Computed properties of LaScAg2Cd2P4 (P3m1)

LaScAg2Cd2P4 was modelled from LaAgCdP2 (P3m1; itself a constructed crystal) by making a 1 + 1 superlattice of La and Sc (0001) planes.

Method
Structure relaxed by HSE06 in the program VASP. Relaxed separately: r2SCAN (VASP) and the machine-learned potential PET-OMat-S.

Computing times, on virtual CPUs of a shared Intel Xeon server
Method | k-points | One run
HSE06 (VASP) | 6×6×2 | not given
r2SCAN (VASP) | 8×8×2 | not given
rSCAN (GPAW) | 8×8×2 | 14 min on 6 CPUs
PBEsol0 (VASP) | 4×4×1 | not given
PET-OMat-S | n/a | under 1 s on 1 CPU
One run is the wall time to compute the 10-atom cell from scratch, at fixed geometry with those k-points, plus any analysis of its bands, orbitals and charges, which differs between methods. Semilocal runs correct the energies, forces and stresses of HSE06 (VASP) for a coarse k-mesh, and a single run's time leaves them out.

The formation energy's elemental references include orthorhombic P. The HSE06 k-mesh is coarse, which can put its gap about 0.05 eV off.

Properties
Method | Band gap (eV) | Formation energy (eV/atom) | Volume per atom (Å³) | Bulk modulus (GPa)
HSE06 | 1.09 | −0.705 | 20.91 | n/a
r2SCAN | 0.76 | −0.716 | 20.94 | n/a
PET-OMat-S | n/a | −0.609 | 21.14 | 75

In HSE06 the gap is indirect. The hybrid PBEsol0 in the program VASP disagrees on the band gap, giving 1.68 eV. PBEsol in the program VASP disagrees on the band gap, giving 0.42 eV.

Stability
At 0 K, PET-OMat-S finds no imaginary vibration in a supercell of 40 atoms.

Structure
data_LaScAg2Cd2P4
_symmetry_space_group_name_H-M 'P3m1'
_symmetry_Int_Tables_number 156
_cell_length_a 4.2
_cell_length_b 4.2
_cell_length_c 13.685
_cell_angle_alpha 90
_cell_angle_beta 90
_cell_angle_gamma 120
loop_
_atom_site_label
_atom_site_fract_x
_atom_site_fract_y
_atom_site_fract_z
P1 0.3333 0.6667 0.3913
P2 0.3333 0.6667 0.8677
P3 0.6667 0.3333 0.1181
P4 0.6667 0.3333 0.5947
Ag1 0.3333 0.6667 0.1813
Ag2 0.3333 0.6667 0.6615
Cd1 0.6667 0.3333 0.3135
Cd2 0.6667 0.3333 0.7935
Sc1 0 0 0.5017
La1 0 0 0.9999